Relaxed point defects in Zr15YLiO30 (P1)

Each is one defect in a periodic cell, named by the atoms that it adds and removes. Nearby atoms may have rearranged, and its site needn't be the most stable one. Unless it was free, the lattice is the bulk crystal's, which may come from another functional.

One Zr vacancy (Li2O60Y2Zr29), relaxed in r2SCAN:
93
Lattice="1.2863 -5.1304 -8.9649 -7.0157 -8.5825 0.0232 -5.3917 -1.687 -17.8622" pbc="T T T"
Li -10.553 -13.968 -25.568
Zr -7.1 -8.674 -23.673
O -10.501 -14.546 -23.602
O -7.814 -10.679 -23.584
O -5.508 -7.569 -22.725
O -9.291 -12.561 -22.057
Zr -7.561 -11.38 -21.672
O -7.22 -9.232 -21.564
Zr -11 -11.621 -21.432
O -4.821 -4.984 -21.262
Zr -5.307 -8.707 -20.783
O -9.215 -10.59 -20.418
O -3.586 -7.454 -20.389
O -6.116 -7.012 -19.85
O -7.417 -12.521 -19.704
Zr -4.373 -5.807 -19.455
O -11.035 -12.151 -19.308
Zr -7.806 -6.072 -19.21
O -8.593 -8.135 -19.014
O -4.996 -9.431 -18.89
O -2.355 -5.431 -18.672
Zr -9.057 -11.893 -18.633
O -6.019 -5.019 -18.263
O -7.54 -10.532 -18.019
O -4.282 -6.925 -17.519
O -5.073 -2.164 -17.152
Zr -8.072 -8.711 -17.092
O -7.869 -6.537 -17.131
Zr -4.121 -9.011 -17.026
O -8.987 -12.383 -16.661
Zr -2.519 -5.926 -16.532
O -6.197 -8.355 -16.329
Zr -5.91 -6.109 -16.261
O -9.753 -8.109 -16.073
O -4.211 -5.041 -15.85
O -6.769 -4.331 -15.645
O -8.068 -9.938 -15.25
Y -4.967 -3.087 -15.086
O -4.235 -9.468 -14.898
Zr -8.025 -12.073 -14.817
O -1.702 -5.538 -14.665
O -5.707 -6.832 -14.324
Zr -6.347 -8.873 -14.192
Zr -9.818 -9.161 -14.08
O -2.982 -2.784 -14.109
O -6.315 -11.013 -13.716
O -8.061 -7.957 -13.571
O -3.071 -7.415 -13.171
O -4.962 -4.42 -12.88
O -8.097 -12.624 -12.704
Zr -1.35 -6.234 -12.737
Zr -4.785 -6.484 -12.503
O -5.529 -8.566 -12.337
O -9.389 -9.902 -12.142
Zr -6.166 -12.083 -11.98
Zr -3.179 -3.323 -12.036
O -2.983 -5.456 -11.563
O -4.437 -11.069 -11.278
O -6.89 -10.637 -10.762
O -1.26 -7.424 -10.795
Zr -5.17 -9.297 -10.388
O -4.889 -6.96 -10.427
Zr -8.589 -9.551 -10.29
O -2.4 -2.966 -10.159
O -3.217 -8.864 -9.661
Zr -2.892 -6.632 -9.693
Zr -6.973 -6.312 -9.731
O -6.84 -8.466 -9.362
O -1.175 -5.372 -9.179
O -5.111 -10.347 -8.512
Zr -1.949 -3.658 -8.278
O -8.735 -9.975 -8.209
O -5.887 -5.909 -8.014
O -2.715 -7.272 -7.712
Zr -3.375 -9.427 -7.569
Zr -6.749 -9.642 -7.335
O -0.125 -3.208 -7.333
Li -3.571 -5.795 -7.187
O -3.672 -2.915 -7.181
O -5.013 -8.555 -6.797
O -7.666 -7.86 -6.6
O -2.015 -4.857 -6.347
Y -5.864 -6.724 -5.978
O -6.572 -10.239 -5.344
Zr -0.134 -3.774 -5.32
O -3.78 -6.269 -5.163
Zr -3.581 -4.018 -5.047
O -1.895 -2.84 -4.629
O -5.728 -7.835 -3.951
O -3.318 -4.782 -3.164
Zr -3.987 -6.804 -3.037
O -0.627 -0.47 -2.627
Zr -0.73 -1.289 -0.694
